Relaxed structures: Ge0.875Sn0.125/Si0.875Sn0.125 on Si0.375Ge0.625(110)

Each layer is strained to the substrate's lattice, and an alloy is one quasirandom cell.

Bulk Si0.875Sn0.125, strained in its (110) plane (28 Si and 4 Sn atoms), relaxed in r2SCAN+rVV10:
32
Lattice="7.8743 0 0 0 11.136 0 0 0 7.8733" pbc="T T T"
Si 0.003 0 1.006
Si 3.947 0.023 1.026
Si 1.984 4.116 1.024
Si 5.886 4.141 1.006
Si 3.944 5.51 1.011
Si 1.995 9.755 1.014
Si 7.865 5.41 1.116
Si 5.899 9.87 1.116
Si 1.983 2.664 2.838
Si 1.967 8.247 2.842
Si 3.95 1.419 2.917
Si 7.858 1.42 2.916
Si 5.881 2.784 2.931
Si 3.97 6.963 2.918
Si 7.834 6.955 2.901
Si 5.902 8.387 2.922
Si 7.759 5.544 4.774
Si 5.895 9.886 4.772
Si 7.789 0.128 4.901
Si 4.028 0.152 4.886
Sn 1.98 4.126 4.888
Si 5.875 4.156 4.898
Si 4.027 5.643 4.906
Sn 1.988 9.758 4.907
Si 3.972 1.396 6.929
Si 7.837 1.393 6.928
Si 5.904 2.811 6.911
Sn 0.066 6.858 6.922
Si 3.886 6.862 6.933
Sn 5.805 8.498 6.892
Si 1.965 2.689 7.005
Si 2.095 8.338 7.016

A superlattice of the two layers (56 Ge, 56 Si and 16 Sn atoms), relaxed in r2SCAN:
128
Lattice="7.8743 0 0 0 11.136 0 0 0 32.3819" pbc="T T T"
Ge 0.007 0.042 1.024
Ge 3.948 0.071 1.042
Ge 1.99 4.083 1.049
Ge 5.882 4.091 1.031
Ge 3.947 5.543 1.026
Ge 2 9.736 1.037
Ge 7.864 5.442 1.152
Ge 5.899 9.832 1.16
Ge 1.989 2.726 3.033
Ge 1.972 8.303 3.02
Ge 3.943 1.381 3.09
Ge 7.87 1.396 3.08
Ge 5.883 2.796 3.1
Ge 3.964 6.93 3.077
Ge 7.846 6.934 3.076
Ge 5.901 8.398 3.102
Ge 7.796 5.573 5.082
Ge 5.893 9.839 5.081
Ge 3.987 0.137 5.173
Ge 7.822 0.122 5.177
Sn 1.981 4.097 5.186
Ge 5.879 4.141 5.175
Ge 3.997 5.652 5.189
Sn 1.979 9.703 5.199
Ge 3.967 1.372 7.314
Ge 7.84 1.367 7.312
Ge 5.905 2.829 7.292
Sn 0.042 6.833 7.311
Ge 3.921 6.871 7.319
Sn 5.846 8.513 7.281
Ge 1.964 2.73 7.385
Ge 2.058 8.353 7.395
Ge 3.945 0.04 9.4
Ge 7.872 0.024 9.39
Ge 1.986 4.117 9.398
Ge 5.885 4.107 9.389
Ge 3.951 5.543 9.383
Ge 1.986 9.742 9.385
Ge 7.858 5.461 9.475
Ge 5.897 9.809 9.476
Ge 3.945 1.38 11.427
Ge 7.863 1.399 11.428
Ge 1.987 2.721 11.354
Ge 5.881 2.799 11.446
Ge 3.965 6.932 11.426
Ge 7.841 6.939 11.406
Ge 1.97 8.297 11.354
Ge 5.899 8.398 11.432
Ge 7.795 5.571 13.407
Ge 5.891 9.84 13.41
Ge 3.985 0.145 13.517
Ge 7.82 0.127 13.525
Sn 1.979 4.089 13.511
Ge 5.877 4.136 13.525
Ge 3.994 5.651 13.535
Sn 1.979 9.705 13.527
Sn 0.046 6.828 15.64
Sn 5.84 8.512 15.612
Ge 3.962 1.36 15.673
Ge 7.842 1.356 15.672
Ge 1.963 2.749 15.728
Ge 5.903 2.837 15.654
Ge 3.912 6.856 15.675
Ge 2.057 8.372 15.733
Si 1.981 4.153 17.677
Si 5.888 4.163 17.668
Si 7.862 5.43 17.746
Si 3.947 5.51 17.674
Si 1.982 9.764 17.669
Si 5.897 9.852 17.739
Si 3.942 11.129 17.686
Si 7.87 11.118 17.677
Si 3.951 1.422 19.547
Si 1.981 2.663 19.459
Si 7.831 6.965 19.533
Si 1.966 8.244 19.478
Si 7.853 1.427 19.556
Si 5.881 2.784 19.571
Si 3.97 6.969 19.562
Si 5.899 8.385 19.555
Si 7.759 5.542 21.398
Si 5.892 9.893 21.397
Si 7.788 0.132 21.535
Si 4.027 0.157 21.517
Sn 1.98 4.125 21.514
Si 5.874 4.157 21.533
Si 4.026 5.641 21.541
Sn 1.987 9.764 21.536
Si 5.904 2.813 23.543
Sn 0.067 6.86 23.545
Sn 5.805 8.499 23.515
Si 3.972 1.399 23.558
Si 7.836 1.396 23.559
Si 1.965 2.69 23.634
Si 3.886 6.864 23.563
Si 2.096 8.341 23.643
Si 0.003 0.001 25.506
Si 3.947 0.023 25.524
Si 1.984 4.12 25.523
Si 5.887 4.145 25.505
Si 3.944 5.512 25.51
Si 1.995 9.757 25.515
Si 7.866 5.414 25.615
Si 5.899 9.871 25.615
Si 1.984 2.666 27.336
Si 1.968 8.249 27.342
Si 3.95 1.422 27.409
Si 7.859 1.423 27.409
Si 5.882 2.783 27.425
Si 3.971 6.966 27.413
Si 7.836 6.957 27.401
Si 5.903 8.387 27.421
Si 7.76 5.541 29.27
Si 5.895 9.893 29.267
Si 4.028 0.149 29.372
Si 7.79 0.126 29.387
Sn 1.982 4.132 29.386
Si 5.876 4.161 29.385
Si 4.03 5.64 29.394
Sn 1.988 9.762 29.407
Si 3.977 1.414 31.394
Si 7.836 1.409 31.394
Si 5.906 2.802 31.377
Sn 0.066 6.868 31.41
Si 3.893 6.878 31.404
Sn 5.808 8.496 31.379
Si 1.967 2.671 31.484
Si 2.098 8.322 31.499
